Relaxed point defects in MgMoO4 (P2/c)

Each is one defect in a periodic cell, named by the atoms that it adds and removes. Nearby atoms may have rearranged, and its site needn't be the most stable one. Unless it was free, the lattice is the bulk crystal's, which may come from another functional.

V in place of one Mg atom (Mg15Mo16O64V, charge +3), loosely relaxed in r2SCAN:
96
Lattice="9.3801 -5.7002 0.0075 -9.3801 -5.7002 -0.0075 0.0024 -5.7002 -9.7688" pbc="T T T"
O -3.301 -14.841 -9.467
O -3.379 -9.133 -9.48
O 1.34 -9.144 -9.477
O 1.11 -15.02 -9.352
O 1.135 -12.111 -9.283
O 5.833 -12.096 -9.286
O -3.549 -12.049 -9.3
O 1.111 -6.337 -9.246
Mo -2.329 -13.122 -8.636
Mg 4.706 -10.366 -8.562
Mo -2.341 -7.466 -8.558
V 0.006 -16.056 -8.543
Mo 2.333 -13.119 -8.464
Mg -4.699 -10.367 -8.537
Mg 0.002 -10.358 -8.549
Mo 2.348 -7.467 -8.541
O -1.104 -6.337 -7.852
O -5.827 -12.096 -7.812
O -1.13 -12.113 -7.817
O 3.554 -12.048 -7.799
O -1.108 -15.018 -7.749
O -6.074 -9.14 -7.639
O -1.335 -9.142 -7.62
O 3.384 -9.135 -7.618
O 6.161 -8.008 -7.057
O 1.316 -13.584 -6.997
O -3.345 -7.925 -7.035
O 1.337 -7.927 -7.04
O 1.074 -4.948 -6.985
O -3.545 -10.722 -6.854
O 5.879 -10.684 -6.87
O 1.16 -10.685 -6.849
Mg -0.027 -12.365 -6.082
Mo -7.026 -9.599 -6.085
Mo -2.347 -9.639 -6.112
Mo 2.375 -9.626 -6.112
Mg -4.691 -6.739 -6.103
Mg -0.021 -6.71 -6.128
Mg 4.74 -6.736 -6.13
Mo 6.958 -9.602 -6
O -5.868 -10.723 -5.397
O -1.138 -10.704 -5.364
O 3.566 -10.724 -5.382
O -1.156 -4.982 -5.391
O -6.044 -7.992 -5.211
O 8.027 -7.95 -5.161
O -1.319 -7.943 -5.172
O 3.369 -7.919 -5.192
O -8.077 -9.177 -4.621
O -3.351 -9.18 -4.589
O 5.967 -9.239 -4.56
O 1.365 -9.146 -4.581
O 1.151 -12.098 -4.395
O -3.545 -6.424 -4.411
O 5.844 -6.434 -4.399
O 1.145 -6.34 -4.45
Mg 4.692 -10.523 -3.661
Mg -4.688 -10.424 -3.666
Mg 0.03 -10.383 -3.674
Mo -7.053 -7.489 -3.653
Mo -2.328 -7.49 -3.682
Mo 2.312 -7.446 -3.722
Mg -0.029 -4.685 -3.657
Mo 7.071 -7.444 -3.601
O -1.141 -12.041 -2.881
O -5.832 -6.425 -2.928
O -1.148 -6.397 -2.937
O 3.539 -6.435 -2.923
O 3.416 -9.239 -2.763
O -6.03 -9.18 -2.748
O -1.3 -9.177 -2.716
O -1.363 -3.447 -2.75
O 1.356 -7.949 -2.161
O 1.32 -2.24 -2.156
O -3.334 -7.99 -2.129
O 6.015 -7.919 -2.13
O 1.14 -5.002 -1.966
O 1.158 -10.682 -1.939
O -3.565 -5.023 -1.947
O 5.872 -5.023 -1.931
Mo 2.424 -9.601 -1.324
Mo -2.343 -9.604 -1.248
Mg -4.685 -6.74 -1.234
Mg 0.027 -6.664 -1.248
Mg 4.644 -6.736 -1.192
Mo -2.373 -3.925 -1.217
Mo 2.349 -3.941 -1.215
Mg 0.021 -1.004 -1.199
O -5.878 -4.983 -0.458
O -1.158 -4.985 -0.48
O 3.547 -5.024 -0.475
O -1.072 -10.653 -0.346
O 3.22 -8.009 -0.265
O -1.313 -7.886 -0.334
O -1.332 -2.227 -0.29
O 3.349 -2.226 -0.295

V in place of one Mg atom (Mg15Mo16O64V, charge +1, atomic moments summing to 1.9 μB), loosely relaxed in r2SCAN:
96
Lattice="9.3801 -5.7002 0.0075 -9.3801 -5.7002 -0.0075 0.0024 -5.7002 -9.7688" pbc="T T T"
O -3.366 -14.848 -9.496
O -3.364 -9.142 -9.48
O 1.335 -9.144 -9.469
O 1.266 -14.937 -9.389
O -3.538 -12.09 -9.287
O 1.136 -12.104 -9.294
O 5.835 -12.104 -9.288
O 1.114 -6.345 -9.247
Mo -2.314 -13.168 -8.59
Mo -2.336 -7.47 -8.555
V 0.003 -16.105 -8.549
Mo 2.319 -13.167 -8.509
Mg -4.688 -10.391 -8.55
Mg 0.002 -10.38 -8.55
Mg 4.693 -10.392 -8.549
Mo 2.343 -7.471 -8.543
O -5.828 -12.104 -7.812
O -1.131 -12.105 -7.806
O 3.544 -12.09 -7.812
O -1.109 -6.345 -7.848
O -1.261 -14.937 -7.709
O -6.009 -9.147 -7.61
O -1.33 -9.144 -7.629
O 3.368 -9.142 -7.618
O 1.331 -13.6 -7.005
O 6.089 -7.983 -7.034
O -3.34 -7.925 -7.032
O 1.329 -7.925 -7.031
O -3.54 -10.718 -6.858
O 1.151 -10.689 -6.851
O 5.847 -10.722 -6.856
O 1.13 -4.926 -6.893
Mg -0.011 -12.378 -6.092
Mo -7.002 -9.612 -6.086
Mo -2.35 -9.632 -6.113
Mo 2.358 -9.624 -6.104
Mo 7.01 -9.627 -6.09
Mg -4.693 -6.718 -6.111
Mg -0.004 -6.691 -6.114
Mg 4.716 -6.733 -6.116
O -5.839 -10.737 -5.368
O -1.14 -10.698 -5.367
O 3.553 -10.714 -5.372
O -1.137 -5 -5.393
O -6.027 -7.956 -5.193
O -1.323 -7.932 -5.182
O 3.365 -7.942 -5.175
O 8.055 -7.945 -5.165
O -8.041 -9.162 -4.579
O -3.362 -9.173 -4.606
O 1.342 -9.158 -4.585
O 6.019 -9.204 -4.595
O 1.146 -12.081 -4.398
O -3.546 -6.412 -4.408
O 1.149 -6.373 -4.423
O 5.842 -6.422 -4.41
Mg -4.689 -10.421 -3.668
Mg 0.007 -10.384 -3.66
Mg 4.691 -10.443 -3.661
Mo -7.052 -7.477 -3.663
Mo -2.326 -7.477 -3.674
Mo 2.325 -7.469 -3.678
Mg -0.004 -4.685 -3.67
Mo 7.058 -7.469 -3.644
O -1.145 -12.073 -2.908
O -5.83 -6.412 -2.931
O -1.143 -6.381 -2.933
O 3.541 -6.422 -2.913
O -1.336 -9.162 -2.758
O -6.016 -9.173 -2.731
O 3.363 -9.204 -2.727
O -1.339 -3.458 -2.746
O 1.328 -7.945 -2.157
O -3.35 -7.956 -2.144
O 6.018 -7.941 -2.146
O 1.326 -2.231 -2.148
O -3.551 -5.014 -1.958
O 1.142 -4.997 -1.962
O 5.842 -5.036 -1.961
O 1.139 -10.7 -1.936
Mo -2.374 -9.612 -1.25
Mo 2.372 -9.627 -1.231
Mg -4.685 -6.718 -1.226
Mg 0.014 -6.677 -1.238
Mg 4.667 -6.733 -1.206
Mo -2.356 -3.924 -1.226
Mo 2.353 -3.931 -1.215
Mg 0.007 -0.99 -1.214
O -5.845 -5.022 -0.472
O -1.149 -4.989 -0.478
O 3.542 -5.018 -0.471
O -1.126 -10.628 -0.438
O 3.294 -7.983 -0.288
O -1.327 -7.901 -0.324
O -1.325 -2.224 -0.297
O 3.343 -2.225 -0.298

V in place of one Mg atom (Mg15Mo16O64V, charge -1, atomic moments summing to 3.7 μB), loosely relaxed in r2SCAN:
96
Lattice="9.3801 -5.7002 0.0075 -9.3801 -5.7002 -0.0075 0.0024 -5.7002 -9.7688" pbc="T T T"
O -3.363 -14.848 -9.475
O -3.37 -9.15 -9.485
O 1.331 -9.151 -9.476
O 1.292 -14.905 -9.427
O -3.533 -12.089 -9.303
O 1.139 -12.096 -9.29
O 5.809 -12.085 -9.271
O 1.138 -6.345 -9.263
Mo -2.326 -13.17 -8.575
Mg -4.701 -10.407 -8.561
Mo -2.358 -7.497 -8.56
V 0.003 -16.233 -8.548
Mo 2.332 -13.171 -8.523
Mg 0.004 -10.384 -8.549
Mg 4.705 -10.405 -8.539
Mo 2.363 -7.499 -8.538
O -5.801 -12.086 -7.83
O -1.134 -12.094 -7.808
O 3.54 -12.089 -7.798
O -1.135 -6.343 -7.835
O -1.287 -14.901 -7.671
O -1.325 -9.152 -7.619
O 3.373 -9.151 -7.612
O -6.011 -9.149 -7.632
O 1.33 -13.607 -7.014
O 6.062 -7.954 -7.035
O -3.357 -7.945 -7.001
O 1.326 -7.933 -7.012
O -3.546 -10.716 -6.86
O 1.143 -10.698 -6.853
O 1.131 -4.935 -6.912
O 5.843 -10.713 -6.835
Mg -0.009 -12.374 -6.105
Mo -7.005 -9.61 -6.1
Mo -2.36 -9.618 -6.113
Mo 2.344 -9.616 -6.102
Mo 7.059 -9.625 -6.112
Mg -4.683 -6.695 -6.104
Mg -0.006 -6.699 -6.112
Mg 4.698 -6.715 -6.126
O -5.835 -10.732 -5.366
O -1.145 -10.7 -5.367
O 3.549 -10.703 -5.364
O -1.118 -5.014 -5.373
O -6.024 -7.951 -5.203
O -1.32 -7.935 -5.17
O 3.371 -7.943 -5.166
O 8.065 -7.94 -5.175
O -8.047 -9.162 -4.587
O -3.364 -9.17 -4.588
O 1.328 -9.165 -4.582
O 6.03 -9.17 -4.59
O 1.141 -12.086 -4.411
O -3.545 -6.405 -4.396
O 1.154 -6.397 -4.416
O 5.833 -6.406 -4.417
Mg -4.689 -10.422 -3.668
Mg -0.006 -10.402 -3.665
Mg 4.691 -10.397 -3.661
Mo -7.051 -7.48 -3.673
Mo -2.327 -7.479 -3.664
Mo 2.349 -7.482 -3.658
Mo 7.034 -7.481 -3.664
Mg 0.01 -4.701 -3.663
O -1.15 -12.097 -2.915
O -5.83 -6.407 -2.945
O -1.138 -6.385 -2.92
O 3.55 -6.406 -2.907
O -1.33 -9.162 -2.75
O -6.013 -9.17 -2.75
O 3.352 -9.171 -2.732
O -1.327 -3.464 -2.747
O 6.012 -7.942 -2.155
O 1.323 -2.235 -2.161
O -3.353 -7.95 -2.136
O 1.319 -7.94 -2.147
O 1.12 -10.716 -1.956
O -3.547 -5.001 -1.965
O 1.146 -4.999 -1.959
O 5.838 -5.031 -1.963
Mo -2.37 -9.611 -1.236
Mo 2.323 -9.626 -1.211
Mg -4.696 -6.697 -1.233
Mg 0.013 -6.673 -1.225
Mg 4.682 -6.714 -1.196
Mo -2.342 -3.915 -1.226
Mo 2.364 -3.916 -1.215
Mg 0.009 -0.999 -1.216
O -5.84 -5.014 -0.496
O -1.142 -4.997 -0.475
O 3.55 -5.018 -0.469
O -1.127 -10.637 -0.418
O 3.319 -7.956 -0.288
O -1.326 -7.907 -0.315
O -1.323 -2.232 -0.316
O 3.359 -2.246 -0.329

V in place of one Mg atom (Mg15Mo16O64V, atomic moments summing to 2.8 μB), loosely relaxed in r2SCAN:
96
Lattice="9.3801 -5.7002 0.0075 -9.3801 -5.7002 -0.0075 0.0024 -5.7002 -9.7688" pbc="T T T"
O -3.365 -14.856 -9.484
O -3.368 -9.15 -9.484
O 1.335 -9.148 -9.474
O 1.296 -14.897 -9.43
O -3.537 -12.094 -9.296
O 1.14 -12.088 -9.294
O 5.824 -12.104 -9.283
O 1.149 -6.339 -9.25
Mo -2.32 -13.169 -8.571
Mg -4.698 -10.405 -8.56
Mo -2.35 -7.486 -8.552
V 0.002 -16.208 -8.55
Mo 2.324 -13.169 -8.527
Mg 0.002 -10.38 -8.549
Mg 4.703 -10.404 -8.539
Mo 2.355 -7.487 -8.548
O -5.817 -12.105 -7.818
O -1.135 -12.087 -7.805
O 3.543 -12.094 -7.804
O -1.145 -6.339 -7.844
O -1.29 -14.894 -7.667
O -6.009 -9.156 -7.623
O 3.372 -9.151 -7.614
O -1.33 -9.147 -7.623
O 1.332 -13.607 -7.018
O 6.062 -7.958 -7.032
O -3.349 -7.938 -7.013
O 1.327 -7.928 -7.031
O -3.543 -10.715 -6.861
O 1.148 -10.692 -6.852
O 1.13 -4.935 -6.905
O 5.845 -10.717 -6.844
Mg -0.007 -12.381 -6.103
Mo -7.006 -9.613 -6.098
Mo -2.357 -9.631 -6.109
Mo 2.35 -9.622 -6.1
Mo 7.047 -9.628 -6.11
Mg -4.689 -6.704 -6.106
Mg -0.002 -6.695 -6.11
Mg 4.703 -6.726 -6.114
O -5.838 -10.735 -5.365
O -1.143 -10.698 -5.366
O 3.548 -10.71 -5.363
O -1.124 -5.009 -5.378
O -6.025 -7.952 -5.197
O -1.323 -7.931 -5.177
O 3.365 -7.946 -5.172
O 8.065 -7.94 -5.167
O -8.044 -9.16 -4.583
O -3.363 -9.174 -4.598
O 1.333 -9.161 -4.586
O 6.028 -9.177 -4.597
O 1.143 -12.082 -4.409
O -3.545 -6.41 -4.399
O 1.152 -6.387 -4.417
O 5.838 -6.409 -4.413
Mg -4.688 -10.424 -3.669
Mg -0.001 -10.392 -3.661
Mg 4.691 -10.403 -3.661
Mo -7.055 -7.476 -3.672
Mo -2.323 -7.476 -3.665
Mo 2.338 -7.477 -3.664
Mo 7.045 -7.476 -3.659
Mg 0.005 -4.691 -3.667
O -1.149 -12.088 -2.913
O -5.832 -6.411 -2.94
O -1.14 -6.382 -2.922
O 3.545 -6.409 -2.91
O -1.333 -9.16 -2.755
O -6.015 -9.174 -2.739
O 3.355 -9.176 -2.726
O -1.331 -3.461 -2.743
O 1.319 -7.94 -2.155
O 1.326 -2.231 -2.153
O -3.352 -7.952 -2.14
O 6.018 -7.945 -2.15
O 1.127 -10.71 -1.95
O -3.545 -5.009 -1.966
O 1.145 -4.997 -1.962
O 5.84 -5.035 -1.963
Mo -2.371 -9.614 -1.24
Mo 2.335 -9.628 -1.212
Mg -4.689 -6.703 -1.231
Mg 0.009 -6.681 -1.226
Mg 4.679 -6.726 -1.208
Mo -2.348 -3.921 -1.228
Mo 2.361 -3.929 -1.22
Mg 0.005 -0.994 -1.219
O -5.842 -5.018 -0.486
O -1.146 -4.992 -0.477
O 3.546 -5.016 -0.468
O -1.127 -10.636 -0.425
O 3.319 -7.958 -0.29
O -1.329 -7.908 -0.31
O -1.323 -2.227 -0.298
O 3.352 -2.239 -0.318

V in place of one Mg atom (Mg15Mo16O64V, charge +2, atomic moments summing to 1 μB), loosely relaxed in r2SCAN:
96
Lattice="9.3801 -5.7002 0.0075 -9.3801 -5.7002 -0.0075 0.0024 -5.7002 -9.7688" pbc="T T T"
O -3.319 -14.844 -9.479
O -3.368 -9.135 -9.486
O 1.339 -9.137 -9.474
O 1.241 -14.97 -9.391
O -3.541 -12.061 -9.295
O 1.134 -12.1 -9.293
O 5.844 -12.094 -9.288
O 1.115 -6.327 -9.247
Mo -2.327 -13.144 -8.626
Mg 0.008 -10.368 -8.553
Mg 4.697 -10.383 -8.56
Mo -2.327 -7.461 -8.559
V -0.016 -16.058 -8.539
Mo 2.319 -13.152 -8.501
Mg -4.69 -10.374 -8.546
Mo 2.343 -7.461 -8.543
O -1.096 -6.332 -7.852
O -5.824 -12.099 -7.811
O -1.131 -12.123 -7.813
O 3.544 -12.079 -7.814
O -1.17 -15.02 -7.738
O -6.016 -9.141 -7.608
O -1.329 -9.141 -7.632
O 3.38 -9.137 -7.619
O 1.325 -13.598 -7.009
O 6.138 -8.007 -7.046
O -3.335 -7.92 -7.038
O 1.336 -7.92 -7.04
O -3.535 -10.722 -6.86
O 1.156 -10.683 -6.853
O 5.865 -10.698 -6.867
O 1.116 -4.925 -6.935
Mg -0.013 -12.373 -6.092
Mo -7 -9.608 -6.091
Mo -2.346 -9.633 -6.117
Mo 2.372 -9.624 -6.11
Mg -4.7 -6.737 -6.115
Mg -0.002 -6.688 -6.12
Mg 4.726 -6.732 -6.12
Mo 6.959 -9.611 -6.018
O -5.843 -10.733 -5.38
O -1.136 -10.698 -5.37
O 3.561 -10.725 -5.38
O -1.155 -4.984 -5.387
O -6.033 -7.969 -5.198
O 8.034 -7.951 -5.164
O -1.321 -7.928 -5.183
O 3.372 -7.938 -5.183
O -8.05 -9.167 -4.601
O -3.354 -9.174 -4.603
O 1.356 -9.153 -4.588
O 5.973 -9.236 -4.568
O 1.145 -12.089 -4.401
O -3.552 -6.415 -4.413
O 1.151 -6.361 -4.434
O 5.85 -6.436 -4.405
Mg -4.688 -10.421 -3.667
Mg 0.025 -10.375 -3.672
Mo -7.057 -7.483 -3.662
Mo -2.327 -7.475 -3.686
Mo 2.324 -7.46 -3.692
Mg -0.008 -4.681 -3.667
Mg 4.658 -10.485 -3.645
Mo 7.078 -7.448 -3.612
O -1.137 -12.043 -2.894
O -5.835 -6.419 -2.929
O -1.148 -6.38 -2.94
O 3.545 -6.423 -2.92
O -1.319 -9.161 -2.751
O -1.351 -3.446 -2.757
O -6.02 -9.172 -2.737
O 3.375 -9.205 -2.73
O 1.335 -7.943 -2.164
O 1.321 -2.237 -2.153
O -3.34 -7.967 -2.138
O 6.025 -7.923 -2.134
O -3.555 -5.015 -1.958
O 1.143 -4.996 -1.965
O 1.154 -10.698 -1.947
O 5.863 -5.025 -1.949
Mo -2.352 -9.598 -1.262
Mo 2.385 -9.624 -1.252
Mg 0.025 -6.665 -1.251
Mg -4.689 -6.726 -1.234
Mg 4.655 -6.734 -1.199
Mo -2.366 -3.921 -1.224
Mo 2.352 -3.931 -1.216
Mg 0.022 -0.989 -1.205
O -5.848 -5.014 -0.475
O -1.152 -4.98 -0.483
O 3.548 -5.016 -0.475
O -1.076 -10.608 -0.418
O 3.274 -7.989 -0.281
O -1.319 -7.88 -0.336
O -1.323 -2.218 -0.296
O 3.349 -2.221 -0.295

V in place of one Mg atom (Mg15Mo16O64V, charge +3), loosely relaxed in HSE06:
96
Lattice="9.3801 -5.7002 0.0075 -9.3801 -5.7002 -0.0075 0.0024 -5.7002 -9.7688" pbc="T T T"
O -3.285 -14.831 -9.483
O -3.378 -9.134 -9.491
O 1.353 -9.144 -9.488
O 1.091 -15.028 -9.334
O -3.539 -12.06 -9.289
O 1.146 -12.119 -9.27
O 5.839 -12.114 -9.276
O 1.129 -6.36 -9.242
Mo -2.323 -13.117 -8.647
Mg 4.71 -10.347 -8.567
Mo -2.341 -7.465 -8.555
V 0.006 -16.039 -8.543
Mo 2.327 -13.115 -8.454
Mg -4.703 -10.348 -8.532
Mg 0.002 -10.329 -8.549
Mo 2.347 -7.465 -8.543
O -1.123 -6.359 -7.855
O -1.088 -15.026 -7.765
O -5.833 -12.114 -7.822
O -1.141 -12.121 -7.831
O 3.544 -12.06 -7.811
O -6.09 -9.131 -7.622
O -1.347 -9.143 -7.61
O 3.383 -9.135 -7.608
O 6.192 -8.019 -7.069
O 1.349 -7.93 -7.055
O 1.32 -13.569 -7
O -3.341 -7.934 -7.044
O 1.08 -4.939 -6.979
O 5.89 -10.663 -6.862
O -3.537 -10.713 -6.84
O 1.173 -10.663 -6.837
Mg -0.036 -12.369 -6.076
Mo -7.039 -9.601 -6.086
Mo -2.349 -9.637 -6.114
Mo 2.385 -9.621 -6.116
Mg -4.695 -6.771 -6.102
Mg 4.748 -6.754 -6.133
Mg -0.02 -6.72 -6.138
Mo 6.942 -9.591 -5.983
O -5.892 -10.706 -5.407
O -1.147 -10.687 -5.376
O 3.557 -10.715 -5.394
O -1.173 -4.954 -5.396
O -6.061 -7.999 -5.203
O -1.323 -7.945 -5.161
O 3.364 -7.918 -5.191
O 8.009 -7.948 -5.142
O 5.958 -9.254 -4.563
O -8.074 -9.173 -4.628
O -3.342 -9.179 -4.601
O 1.384 -9.14 -4.59
O 1.162 -12.109 -4.383
O 5.854 -6.452 -4.384
O -3.536 -6.449 -4.401
O 1.153 -6.351 -4.441
Mg 4.692 -10.545 -3.661
Mg -4.687 -10.404 -3.666
Mg 0.036 -10.36 -3.677
Mo -7.06 -7.497 -3.654
Mo -2.321 -7.497 -3.681
Mo 2.31 -7.444 -3.734
Mg -0.034 -4.661 -3.654
Mo 7.074 -7.445 -3.589
O -1.148 -12.052 -2.89
O -5.842 -6.45 -2.94
O 3.53 -6.453 -2.938
O -1.159 -6.409 -2.949
O 3.424 -9.256 -2.76
O -6.037 -9.179 -2.736
O -1.303 -9.173 -2.709
O -1.38 -3.44 -2.739
O 1.374 -7.948 -2.181
O 1.324 -2.242 -2.168
O -3.317 -7.997 -2.137
O 6.02 -7.918 -2.132
O 1.15 -4.986 -1.953
O 1.175 -10.653 -1.933
O -3.556 -5.014 -1.934
O 5.896 -5.005 -1.92
Mo 2.441 -9.591 -1.339
Mg 0.036 -6.669 -1.255
Mo -2.331 -9.605 -1.248
Mg -4.683 -6.773 -1.236
Mg 4.637 -6.754 -1.189
Mo -2.382 -3.921 -1.214
Mo 2.352 -3.938 -1.214
Mg 0.021 -1.015 -1.189
O -5.89 -4.963 -0.466
O -1.171 -4.963 -0.492
O 3.539 -5.014 -0.488
O -1.079 -10.643 -0.352
O 3.189 -8.019 -0.254
O -1.318 -7.871 -0.332
O -1.345 -2.23 -0.275
O 3.343 -2.234 -0.286

V in place of one Mg atom (Mg15Mo16O64V, charge +2, atomic moments summing to 1 μB), loosely relaxed in HSE06:
96
Lattice="9.3801 -5.7002 0.0075 -9.3801 -5.7002 -0.0075 0.0024 -5.7002 -9.7688" pbc="T T T"
O -3.313 -14.84 -9.495
O -3.359 -9.13 -9.493
O 1.348 -9.133 -9.483
O 1.236 -14.972 -9.387
O -3.529 -12.076 -9.283
O 1.143 -12.113 -9.281
O 5.857 -12.108 -9.278
O 1.123 -6.335 -9.237
Mo -2.324 -13.147 -8.634
Mg 4.692 -10.367 -8.562
Mg 0.009 -10.346 -8.553
Mo -2.323 -7.459 -8.557
V -0.015 -16.045 -8.538
Mo 2.311 -13.161 -8.501
Mg -4.686 -10.358 -8.543
Mo 2.339 -7.46 -8.543
O -1.106 -6.339 -7.857
O -1.157 -15.037 -7.75
O -5.834 -12.114 -7.823
O -1.142 -12.137 -7.828
O 3.53 -12.099 -7.83
O -6.027 -9.14 -7.595
O -1.337 -9.139 -7.621
O 3.373 -9.132 -7.61
O 6.16 -8.018 -7.06
O -3.327 -7.92 -7.051
O 1.345 -7.921 -7.052
O 1.328 -13.598 -7.018
O 5.875 -10.682 -6.857
O 1.122 -4.915 -6.926
O -3.524 -10.709 -6.847
O 1.168 -10.663 -6.841
Mg -0.015 -12.383 -6.09
Mo -7.006 -9.604 -6.093
Mo -2.345 -9.626 -6.118
Mo 2.375 -9.618 -6.111
Mg -4.704 -6.757 -6.116
Mg 4.73 -6.751 -6.121
Mg 0 -6.699 -6.122
Mo 6.954 -9.608 -6.011
O -5.859 -10.715 -5.392
O -1.146 -10.683 -5.384
O 3.551 -10.71 -5.393
O -1.169 -4.964 -5.394
O -6.044 -7.973 -5.191
O 8.025 -7.954 -5.152
O -1.326 -7.928 -5.173
O 3.365 -7.937 -5.175
O -8.041 -9.164 -4.608
O -3.346 -9.172 -4.616
O 5.977 -9.244 -4.577
O 1.366 -9.15 -4.598
O 1.158 -12.104 -4.39
O 5.861 -6.451 -4.392
O -3.541 -6.433 -4.403
O 1.161 -6.375 -4.422
Mg -4.689 -10.404 -3.668
Mg 0.026 -10.359 -3.674
Mo -7.059 -7.49 -3.663
Mo -2.324 -7.481 -3.686
Mo 2.321 -7.467 -3.693
Mg -0.007 -4.662 -3.664
Mg 4.655 -10.484 -3.643
Mo 7.079 -7.455 -3.611
O -1.16 -6.394 -2.953
O -1.145 -12.06 -2.907
O -5.846 -6.437 -2.941
O 3.535 -6.439 -2.933
O -6.027 -9.17 -2.724
O -1.327 -9.158 -2.742
O 3.369 -9.211 -2.715
O -1.361 -3.443 -2.745
O 1.345 -7.945 -2.176
O 1.327 -2.237 -2.165
O -3.328 -7.97 -2.146
O 6.033 -7.922 -2.141
O 1.154 -4.979 -1.95
O 1.166 -10.682 -1.938
O -3.546 -5 -1.943
O 5.878 -5.006 -1.938
Mo -2.347 -9.596 -1.261
Mo 2.387 -9.622 -1.252
Mg 0.029 -6.674 -1.254
Mg 4.65 -6.752 -1.198
Mg -4.689 -6.747 -1.236
Mo -2.37 -3.913 -1.222
Mo 2.353 -3.924 -1.214
Mg 0.023 -1.002 -1.203
O -5.86 -5 -0.482
O -1.164 -4.961 -0.495
O 3.537 -5.002 -0.487
O -1.085 -10.598 -0.424
O 3.26 -7.996 -0.27
O -1.325 -7.878 -0.33
O -1.332 -2.218 -0.282
O 3.338 -2.221 -0.282

V in place of one Mg atom (Mg15Mo16O64V, charge +1, atomic moments summing to 1.9 μB), loosely relaxed in HSE06:
96
Lattice="9.3801 -5.7002 0.0075 -9.3801 -5.7002 -0.0075 0.0024 -5.7002 -9.7688" pbc="T T T"
O -3.361 -14.852 -9.514
O -3.353 -9.141 -9.489
O 1.341 -9.143 -9.479
O 1.293 -14.918 -9.404
O -3.526 -12.114 -9.271
O 1.147 -12.112 -9.283
O 5.853 -12.117 -9.278
O 1.124 -6.36 -9.257
Mo -2.31 -13.176 -8.579
Mg 4.683 -10.379 -8.552
Mo -2.333 -7.473 -8.555
V 0.003 -16.106 -8.548
Mo 2.315 -13.175 -8.52
Mg -4.677 -10.379 -8.546
Mg 0.003 -10.361 -8.549
Mo 2.339 -7.474 -8.544
O -5.847 -12.117 -7.821
O -1.141 -12.113 -7.818
O 3.532 -12.113 -7.829
O -1.119 -6.36 -7.839
O -1.288 -14.918 -7.693
O -6.014 -9.152 -7.592
O -1.337 -9.143 -7.619
O 3.358 -9.141 -7.609
O 1.336 -13.611 -7.024
O 6.084 -7.982 -7.041
O -3.333 -7.927 -7.05
O 1.337 -7.924 -7.047
O 1.15 -4.938 -6.856
O -3.526 -10.703 -6.844
O 1.163 -10.671 -6.837
O 5.855 -10.707 -6.849
Mg -0.008 -12.394 -6.093
Mo -6.999 -9.609 -6.087
Mo -2.347 -9.627 -6.112
Mo 2.361 -9.618 -6.103
Mo 7.004 -9.625 -6.094
Mg -4.697 -6.738 -6.116
Mg -0.003 -6.708 -6.104
Mg 4.714 -6.748 -6.111
O -5.844 -10.714 -5.377
O -1.148 -10.684 -5.38
O 3.544 -10.7 -5.383
O -1.152 -4.978 -5.402
O -6.033 -7.954 -5.181
O -1.331 -7.934 -5.17
O 3.353 -7.942 -5.167
O 8.047 -7.945 -5.157
O -8.028 -9.156 -4.59
O -3.354 -9.169 -4.62
O 1.35 -9.156 -4.594
O 6.023 -9.197 -4.612
O 1.16 -12.094 -4.386
O -3.537 -6.425 -4.401
O 1.157 -6.389 -4.404
O 5.853 -6.434 -4.396
Mg -4.689 -10.401 -3.668
Mg 0.006 -10.365 -3.659
Mg 4.691 -10.429 -3.661
Mo -7.05 -7.479 -3.663
Mo -2.328 -7.479 -3.675
Mo 2.323 -7.475 -3.673
Mg -0.003 -4.665 -3.67
Mo 7.06 -7.475 -3.649
O -1.153 -12.089 -2.926
O -5.84 -6.426 -2.938
O -1.157 -6.395 -2.945
O 3.53 -6.435 -2.927
O -6.024 -9.169 -2.717
O -1.349 -9.156 -2.746
O 3.36 -9.198 -2.71
O -1.348 -3.455 -2.736
O -3.344 -7.954 -2.157
O 1.336 -7.945 -2.165
O 6.03 -7.942 -2.155
O 1.334 -2.234 -2.16
O 5.847 -5.014 -1.952
O 1.155 -10.678 -1.926
O -3.542 -5 -1.946
O 1.151 -4.984 -1.949
Mo -2.377 -9.609 -1.249
Mo 2.379 -9.625 -1.227
Mg -4.681 -6.738 -1.222
Mg 0.01 -6.694 -1.237
Mg 4.669 -6.749 -1.211
Mo -2.359 -3.918 -1.227
Mo 2.35 -3.927 -1.217
Mg 0.006 -1.007 -1.225
O -1.147 -10.639 -0.473
O -5.853 -5.007 -0.479
O -1.161 -4.971 -0.491
O 3.529 -5.003 -0.485
O 3.298 -7.982 -0.282
O -1.333 -7.912 -0.306
O -1.333 -2.224 -0.282
O 3.336 -2.227 -0.28
